Relaxed point defects in Nb2TcB2 (P4/mbm)

Each is one defect in a periodic cell, named by the atoms that it adds and removes. Nearby atoms may have rearranged, and its site needn't be the most stable one. Unless it was free, the lattice is the bulk crystal's, which may come from another functional.

One interstitial O atom (B8Nb8OTc4), relaxed in r2SCAN with the lattice free:
21
Lattice="0 0 -6.8337 -5.9866 -0.0001 10.2506 0 5.9867 -10.2505" pbc="T T T"
Tc -0.037 5.962 -15.062
Tc -0.037 5.962 -12.216
Nb -1.936 4.938 -10.222
O -0.037 5.962 -10.222
B -3.668 5.29 -8.556
B -0.709 3.606 -8.471
Nb -1.061 1.874 -6.805
Nb -2.003 4.874 -6.805
Tc -3.03 2.969 -5.097
B -0.709 3.606 -5.139
B -3.668 5.29 -5.055
Nb -1.125 1.941 -3.388
Nb -4.936 3.996 -3.388
B -2.393 0.648 -1.722
Tc -3.03 2.969 -1.68
B -5.351 2.331 -1.638
Nb -4.058 1.063 0.029
Nb -4.999 4.063 0.029
B -5.351 2.331 1.695
B -2.393 0.648 1.779
Nb -4.125 1 3.445
